Relaxed structures: amorphous La50Nb37Ba13 oxide

A learned potential made each cell by melting and quenching, and DFT then relaxed it at 0 K.

A cell of the glass, with its volume free (Ba5La17Nb13O63), relaxed in r2SCAN+rVV10:
98
Lattice="11.6152 0 0 0 11.6152 0 0 0 11.6152" pbc="T T T"
La 8.243 9.05 0.064
Nb 5.814 6.891 0.233
O 3.928 7.249 0.334
La 4.517 3.816 0.482
Nb 0.882 4.916 0.572
O 7.716 6.412 0.601
Nb 0.564 8.886 0.574
Ba 11.581 1.014 0.792
O 11.01 3.718 0.848
La 7.084 1.02 0.924
O 2.696 1.505 0.86
La 3.926 9.692 0.878
O 6.105 8.703 0.951
O 0.478 6.59 1.212
O 1.993 8.602 1.72
O 2.27 4.478 1.782
O 5.585 5.716 1.843
O 8.139 10.658 1.776
O 10.927 9.634 1.85
O 7.88 3.921 1.989
O 5.336 2.375 2.093
O 5.175 11.234 2.125
O 9.348 1.74 2.256
Nb 7.563 5.817 2.589
La 2.761 6.633 2.692
Nb 9.915 3.508 2.812
O 9.553 5.497 2.892
O 7.978 7.621 2.87
La 3.612 1.038 3.096
O 4.448 8.475 3.117
O -0.001 3.217 3.423
La 10.462 7.66 3.419
La 6.648 9.635 3.388
La 9.779 11.222 3.494
O 2.706 10.327 3.712
O 0.514 0.451 3.799
La 6.694 2.895 3.981
O 0.893 6.779 3.986
O 6.889 5.292 4.33
O 7.256 0.511 4.499
O 9.193 3.33 4.561
O 8.706 9.569 4.598
O 4.416 2.789 4.786
Nb 3.694 9.04 4.794
O 11.376 9.605 4.973
O 3.364 7.118 5.056
Nb 1.203 10.847 5.111
O 3.053 0.514 5.386
O 5.248 9.642 5.513
La 11.473 2.348 5.6
O 10.133 7.032 5.646
O 9.672 0.702 5.799
O 2.22 9.33 6.111
La 4.488 5.466 6.233
La 1.007 7.085 6.202
Nb 7.895 0.817 6.278
O 7.034 2.53 6.321
La 8.972 5.152 6.256
Nb 3.715 1.992 6.395
O 0.667 0.142 6.606
O 1.99 2.67 6.585
La 9.435 9.13 6.708
O 10.878 4.196 6.889
O 7.776 7.451 7.243
O 7.682 10.879 7.337
O 4.385 3.623 7.437
O 2.459 5.827 7.487
O 4.721 0.993 7.665
O 5.255 6.757 7.952
O 11.226 7.867 8.126
O 8.32 1.602 8.312
Ba 5.319 10.072 8.347
O 7.46 4.853 8.378
La 6.076 2.768 8.744
Ba 1.205 3.746 8.691
Nb 6.997 6.672 8.712
Ba 1.18 10.221 8.789
O 9.949 10.438 9.025
O 3.285 8.869 9.057
Nb 8.771 0.179 9.473
La 3.251 6.813 9.548
O 8.948 6.838 9.614
O 1.37 1.181 9.838
Nb 10.828 7.154 9.83
O 3.922 2.617 10.104
O 6.527 7.944 10.142
O 11.261 5.393 10.272
O 7.328 11.049 10.431
O 5.534 5.538 10.498
O 1.005 7.903 10.466
O 4.079 11.234 10.562
Nb 3.014 1.119 10.67
O 2.193 4.824 10.833
O 9.461 1.142 10.886
Ba 8.762 4.276 10.943
O 6.557 2.698 11.05
O 10.371 8.236 11.373
O 1.272 10.461 11.527

A cell of the glass, with its volume free (Ba4La19Nb13O65), relaxed in r2SCAN+rVV10:
101
Lattice="11.7667 0 0 0 11.7667 0 0 0 11.7667" pbc="T T T"
La 10.088 4.142 0.013
Nb 10.434 0.533 0.106
O 4.983 9.764 0.122
O 6.417 2.172 0.307
O 11.365 2.146 0.532
O 7.084 7.617 0.499
La 7.417 10.062 0.629
Nb 3.234 10.253 0.617
O 8.643 0.39 0.681
O 8.061 5.084 0.698
O 2.045 4.948 1.133
O 0.709 7.353 1.067
O 9.528 9.139 1.305
O 11.399 11.246 1.33
O 4.913 5.183 1.427
O 3.103 0.053 1.643
La 1.674 2.086 1.668
O 3.913 2.789 1.71
La 4.858 7.495 1.689
La 9.115 6.866 1.999
O 2.946 9.063 1.961
O 10.673 4.929 2.219
O 6.753 10.69 2.624
Ba 5.995 1.42 2.684
Nb 3.67 4.414 2.79
La 0.872 6.195 3.125
O 3.272 6.293 3.229
La 10.304 10.214 3.264
O 1.978 3.683 3.373
O 11.144 1.434 3.752
O 11.387 8.24 3.771
O 5.369 8.125 3.912
Ba 2.647 10.518 4.025
O 7.992 2.382 4.069
La 10.016 3.648 4.088
O 8.572 5.563 4.078
O 8.398 8.321 4.216
O 4.678 4.139 4.317
La 6.576 9.94 4.783
O 0.224 10.828 4.911
O 11.295 5.472 5.012
O 9.004 10.82 5.199
O 6.319 0.561 5.297
O 1.992 1.149 5.266
La 4.381 6.609 5.348
Nb 0.158 0.953 5.367
Nb 8.38 6.862 5.382
O 2.583 8.35 5.644
Nb 7.428 2.048 5.824
O 2.176 5.234 5.852
O 11.652 2.96 6.011
O 4.375 10.555 5.966
La 0.089 8.555 6.121
La 3.405 3.083 6.298
O 6.78 6.56 6.297
O 8.516 3.556 6.503
Nb 0.416 4.864 6.529
O 5.897 2.794 6.606
O 9.695 7.08 6.635
O 10.791 0.55 6.937
Nb 9.079 10.903 7.024
Nb 3.373 9.49 7.138
O 7.354 10.18 7.315
O 8.183 0.993 7.353
O 4.487 5.037 7.386
O 0.608 6.649 7.423
O 1.585 9.87 7.532
O 4.329 7.916 7.661
O 10.234 9.632 7.651
La 5.479 0.436 7.863
O 3.593 1.537 7.958
O 1.799 3.966 8.039
O 10.92 4.625 7.991
La 6.656 4.67 7.96
La 10.016 2.531 8.131
La 2.766 6.269 8.377
O 4.067 10.46 8.671
La 10.38 6.623 9.011
Ba 1.636 0.039 9.142
O 0.185 2.177 9.425
O 6.465 2.476 9.387
Ba 5.984 8.818 9.407
O 8.166 7.542 9.608
O 8.689 4.877 9.74
Nb 1.427 3.483 9.872
O 0.799 7.317 10.149
O 6.035 5.621 10.186
O 6.892 11.519 10.218
O 2.867 4.978 10.252
O 9.235 1.998 10.484
O 10.773 11.181 10.454
Nb 7.388 1.492 10.671
O 0.326 4.765 10.721
Nb 7.713 6.204 10.903
O 2.491 2.409 10.999
O 1.819 10.181 11.197
La 4.674 3.802 11.378
O 9.864 6.695 11.46
O 3.32 7.297 11.52
La 11.435 9.006 11.539
Nb 1.761 6.335 11.584

A cell of the glass, with its volume free (Ba5La17Nb13O63), relaxed in r2SCAN+rVV10:
98
Lattice="11.6014 0 0 0 11.6014 0 0 0 11.6014" pbc="T T T"
La 4.274 3.446 0.102
La 10.848 5.725 0.176
O 8.633 6.74 0.281
O 4.181 8.453 0.286
O 5.932 0.123 0.392
O 2.369 1.807 0.449
La 8.811 2.205 0.386
O 8.72 11.52 0.435
La 6.002 6.866 0.53
O 7.399 8.984 0.613
O 11.264 1.574 0.678
O 1.403 4.511 0.7
Nb 0.984 2.775 1.299
La 10.852 10.911 1.314
Ba 3.403 10.756 1.492
Nb 7.099 10.802 1.455
O 10.644 3.88 1.789
La 2.706 6.542 1.911
Nb 8.911 7.876 1.855
O 10.554 7.099 2.141
O 7.944 3.286 2.284
O 3.826 4.053 2.367
O 1.88 8.712 2.43
O 9.042 9.676 2.468
O 4.876 6.701 2.682
O 5.723 10.074 2.72
O 7.543 0.372 2.92
O 7.536 7.143 2.873
O 4.143 1.249 2.979
O 1.512 2.523 3.061
La 6.504 4.84 3.344
Nb 9.654 3.494 3.377
O 10.055 1.6 3.515
O 0.066 10.538 3.493
Nb 3.507 2.781 3.81
Nb 0.817 8.802 4.037
O 8.681 4.896 4.195
O 1.742 6.862 4.264
La 5.709 8.334 4.344
La 9.348 11.06 4.345
O 5.358 3.006 4.518
La 5.856 0.46 4.577
O 10.997 3.772 4.713
O 10.804 8.215 4.799
O 2.89 4.396 5.138
La 0.352 1.711 5.156
O 7.458 10.122 5.203
O 2.725 1.734 5.26
O 1.611 9.507 5.552
O 7.8 2.436 5.737
O 6.226 5.223 5.668
O 4.913 10.216 5.723
Nb 2.611 6.164 5.869
Ba 10.263 5.79 5.988
O 3.99 7.463 5.985
O 10.592 0.146 6.198
Nb 6.385 3.41 6.325
O 6.743 8.046 6.554
O 5.104 2.225 6.966
O 1.19 6.423 7.005
O 6.749 0.225 7.081
Ba 10.943 9.3 7.133
Nb 6.81 9.952 7.059
La 3.16 10.019 7.189
La 2.956 2.952 7.345
O 0.487 3.088 7.365
O 3.607 5.312 7.585
La 5.682 6.48 7.758
Ba 8.942 1.071 7.915
O 9.379 3.856 8.002
O 2.787 0.583 8.07
O 6.555 4.147 8.128
O 8.391 9.879 8.136
O 5.375 9.894 8.451
Nb 10.998 3.496 8.84
O 3.286 8.062 9.012
O 0.966 9.925 8.986
O 7.967 6.165 9.066
Ba 5.42 0.879 9.27
O 10.735 7.922 9.306
O 11.016 1.793 9.587
La 2.439 5.756 9.596
O 3.221 3.288 9.724
Nb 7.795 4.359 9.676
O 0.286 4.909 9.675
O 7.622 2.355 9.919
La 1.569 0.533 9.968
O 6.008 7.858 9.963
La 8.475 8.338 10.025
Nb 4.415 9.01 10.118
O 3.69 10.74 10.37
Nb 0.361 8.826 10.486
O 9.516 4.118 10.604
O 6.597 4.605 11.125
O 1.227 7.312 11.187
O 3.937 5.671 11.466
O 1.013 10.399 11.534
O 10.361 8.995 11.583

A cell of the glass, with its volume free (Ba4La17Nb13O62), relaxed in r2SCAN+rVV10:
96
Lattice="11.3568 0 0 0 11.3568 0 0 0 11.3568" pbc="T T T"
O 10.444 1.355 0.011
Nb 7.227 9.25 0.126
O 8.731 10.308 0.628
O 1.31 10.701 0.583
La 3.602 9.378 0.665
La 1.687 6.105 0.808
Ba 6.606 5.605 0.883
O 0.314 8.443 0.903
O 5.826 10.31 0.854
O 4.807 2.834 1.016
Nb 5.414 1.036 1.117
La 1.44 1.692 1.071
O 8.816 3.598 1.227
La 8.644 1.142 1.544
O 0.174 3.939 1.544
O 7.379 7.938 1.531
O 3.734 0.327 1.692
O 3.501 7.286 1.716
La 9.715 7.593 1.801
Nb 0.775 9.787 2.251
O 6.462 1.371 2.531
Nb 10.051 4.047 2.663
O 0.657 0.288 2.902
O 2.383 9.346 3.028
O 2.402 2.595 3.108
O 9.1 5.633 3.111
O 0.577 6.755 3.055
O 10.516 9.457 3.197
O 5.952 5.846 3.401
O 9.665 2.414 3.511
Ba 5.184 3.432 3.577
La 4.13 7.439 3.847
O 8.103 11.191 3.965
O 2.697 5.209 4.175
O 0.04 4.374 4.313
O 5.269 9.596 4.349
Ba 3.053 0.098 4.361
La 10.336 0.292 4.498
Nb 1.899 3.447 4.664
Nb 0.864 6.317 4.844
O 5.524 0.889 4.901
La 7.517 6.484 4.97
Nb 6.64 10.67 5.009
O 1.009 1.886 5.511
O 3.527 3.114 5.538
O 2.27 7.392 5.542
O 10.733 6.981 5.727
O 7.746 8.962 5.702
O 5.577 7.027 5.927
O 0.361 10.537 6.214
O 1.312 4.75 6.44
O 5.975 4.072 6.548
O 10.13 1.288 6.634
La 10.297 3.764 6.612
O 8.342 4.988 6.653
La 4.054 5.451 6.752
La 4.983 1.899 6.913
La 9.821 8.962 6.92
O 6.613 11.034 6.954
O 2.724 0.598 7.222
Nb 0.54 0.837 7.25
La 6.369 8.596 7.763
Ba 1.935 8.528 7.9
O 8.459 7.453 8.112
O 0.486 2.607 8.187
O 3.166 3.418 8.203
Nb 7.284 4.369 8.163
O 4.318 7.668 8.178
O 8.798 3.076 8.445
Nb 1.49 4.372 8.592
O 10.928 5.177 8.624
O 2.559 5.928 8.633
O 9.515 10.626 8.552
O 6.365 2.792 8.732
La 7.687 0.683 8.944
O 5.606 5.376 8.939
O 10.953 8.088 8.93
O 0.952 11.267 8.909
O 4.819 0.843 9.022
Nb 3.023 0.341 9.162
Nb 9.663 6.791 9.566
O 8.264 5.287 9.709
O 7.007 9.837 9.685
O 3.357 10.001 9.693
Nb 4.223 6.8 9.909
La 4.484 3.305 10.112
O 1.37 4.098 10.443
La 10.719 10.181 10.442
O 2.769 1.585 10.537
La 10.172 3.645 10.495
O 2.667 7.646 10.536
O 5.571 7.804 10.772
O 8.907 8.06 10.763
O 3.968 5.333 11.126
O 6.901 1.246 11.198
O 10.465 6.03 11.237

A cell of the glass, with its volume free (Ba5La17Nb13O63), relaxed in r2SCAN+rVV10:
98
Lattice="11.6808 0 0 0 11.6808 0 0 0 11.6808" pbc="T T T"
O 5.279 3.344 0.044
Ba 0.983 9.017 0.128
O 0.721 0.107 0.287
O 9.209 5.214 0.45
La 9.086 11.366 0.628
O 4.862 6.416 0.705
O 11.289 7.059 0.995
O 5.023 10.767 0.984
O 8.691 2.773 1.105
La 9.034 7.837 1.523
O 3.349 8.429 1.55
O 2.567 5.45 1.585
O 7.319 0.616 1.826
O 7.568 9.643 1.837
O 10.368 9.722 1.755
La 0.419 2.036 1.953
La 6.115 2.647 1.983
O 2.747 1.73 2.08
O 7.082 4.911 2.143
Nb 3.771 6.78 2.324
Nb 8.989 4.524 2.374
Nb 6.246 10.741 2.51
O 10.28 0.494 2.551
O 1.132 9.451 2.745
La 3.025 10.9 2.673
La 0.514 5.872 2.79
O 10.755 3.784 2.855
O 9.461 6.167 3.126
O 4.876 0.909 3.292
Nb 11.364 10.513 3.252
O 4.683 3.817 3.45
O 0.966 0.268 3.573
O 5.15 6.875 3.645
O 4.956 9.822 3.574
Nb 3.326 2.554 3.72
O 1.724 3.558 3.834
O 2.509 6.832 3.875
O 8.316 3.576 3.98
La 8.618 1.132 4.128
O 7.098 11.204 4.295
La 6.395 5.285 4.795
O 10.78 9.902 4.865
O 11.674 5.709 5.005
O 3.07 10.492 5.279
O 3.318 1.736 5.384
La 3.793 8.348 5.363
La 5.122 0.01 5.524
O 6.455 2.233 5.545
La 10.561 3.626 5.469
O 10.206 1.241 5.713
O 7.689 7.254 5.911
O 4.409 4.81 6.04
La 2.015 5.124 5.957
Ba 1.147 0.494 6.192
Ba 10.396 7.561 6.341
O 5.742 9.482 6.404
O 0.777 3.174 6.705
O 9.526 5.179 6.88
O 2.419 7.435 7.083
O 5.345 6.847 7.18
Nb 6.718 8.175 7.218
Nb 6.721 2.458 7.328
O 6.858 4.605 7.366
O 8.593 2.687 7.567
O 6.568 0.695 7.902
Nb 4.83 4.982 7.941
O 0.493 5.761 7.899
O 8.468 8.976 8.036
Ba 9.329 0.171 8.067
O 5.111 3.036 8.315
Nb 8.577 4.729 8.376
O 2.984 4.901 8.409
Nb 1.759 6.958 8.804
O 0.544 0.82 8.93
La 0.78 3.566 8.948
O 6.2 8.467 9.168
O 8.44 6.371 9.277
O 0.409 8.114 9.298
O 10.196 4.181 9.447
O 5.252 5.621 9.679
O 7.826 3.636 10.011
Nb 8.01 8.822 9.96
O 3.04 7.482 10.18
O 3.013 11.134 10.2
Ba 5.248 1.049 10.33
O 1.226 5.533 10.345
Nb 1.649 0.657 10.422
O 7.675 10.568 10.42
O 9.387 1.264 10.463
O 2.462 2.344 10.485
La 10.736 6.355 10.545
O 9.679 8.648 10.873
Nb 9.469 3.009 11.054
La 3.383 4.825 11.151
La 4.837 8.535 11.211
La 6.834 5.366 11.388
O 11.303 3.032 11.503
O 7.215 7.789 11.465

A cell of the glass, with its volume free (Ba4La19Nb13O65), relaxed in r2SCAN+rVV10:
101
Lattice="11.8154 0 0 0 11.8154 0 0 0 11.8154" pbc="T T T"
O 9.86 4.029 0.2
Nb 1.272 9.988 0.154
O 5.897 10.504 0.252
Nb 9.278 5.891 0.846
O 8.904 7.76 0.793
O 0.753 8.334 0.793
O 2.758 10.919 1.021
O 5.862 2.647 1.168
O 11.77 10.904 1.203
O 1.202 3.882 1.387
O 10.914 1.687 1.478
La 6.603 8.379 1.451
O 4.429 7.308 1.572
O 7.805 5.262 1.702
O 10.778 6.111 1.902
La 1.337 6.318 1.89
Ba 8.405 2.5 2.224
Ba 5.166 4.854 2.262
Nb 0.224 2.653 2.514
Ba 10.508 9.149 2.519
O 7.972 9.892 2.647
La 3.544 11.291 3.208
O 5.381 9.605 3.347
O 1.439 1.539 3.423
O 5.797 0.347 3.505
O 10.76 3.347 3.619
O 2.933 5.448 3.666
O 0.879 7.754 3.667
O 8.689 0.196 3.993
O 6.378 6.559 4.007
Nb 6.935 10.593 4.02
La 4.153 7.747 4.185
O 6.693 3.756 4.307
O 2.806 9.621 4.62
O 7.349 9.184 5.286
La 5.677 1.747 5.417
O 1.034 4.012 5.411
Nb 6.589 5.271 5.382
O 10.993 9.261 5.35
O 3.488 0.433 5.46
Nb 2.645 4.883 5.465
Nb 0.599 7.977 5.503
O 3.616 3.247 5.742
Nb 9.138 0.398 5.786
La 1.592 1.665 5.782
O 4.713 5.794 5.812
O 6.874 11.618 5.843
O 10.967 0.765 5.921
O 2.407 6.943 5.862
O 11.244 6.654 6.019
Ba 10.291 4.101 6.087
O 8.237 5.823 6.199
La 9.147 8.02 6.373
O 8.428 1.992 6.459
O 4.661 8.394 6.661
La 3.072 10.298 6.882
O 9.05 10.735 6.992
O 6.355 4.231 7.112
O 1.132 8.959 7.169
O 2.782 5.141 7.482
Nb 3.85 6.853 7.485
La 6.513 9.986 7.547
O 5.582 1.636 7.748
O 1.407 0.085 7.75
La 11.222 10.44 7.795
La 4.304 3.485 8.182
O 7.627 7.964 8.195
O 1.776 2.696 8.364
O 10.406 8.332 8.539
O 4.547 10.576 8.649
La 7.572 1.812 8.73
O 9.223 3.799 8.806
La 7.321 5.656 8.812
O 4.986 6.033 8.773
O 2.856 7.66 8.777
O 10.857 0.683 9.013
Nb 0.84 1.277 9.17
O 7.603 11.027 9.488
O 11.81 5.322 9.736
La 0.712 7.681 9.67
O 6.463 3.605 9.898
Nb 10.389 4.236 10.212
La 8.755 8.493 10.268
O 11.638 2.727 10.382
O 11.811 9.932 10.399
O 3.665 2.253 10.52
O 5.973 1.037 10.646
O 9.256 6.015 10.565
O 1.495 0.415 10.664
La 3.957 11.422 10.673
O 2.677 9.271 10.776
La 1.934 4.009 10.919
La 4.178 7.228 10.988
O 6.532 7.622 10.987
Nb 5.324 2.893 11.259
O 2.028 6.211 11.347
Nb 7.332 11.467 11.303
La 10.591 0.284 11.482
O 4.384 4.578 11.499
O 8.388 1.208 11.662
O 8.844 10.394 11.758
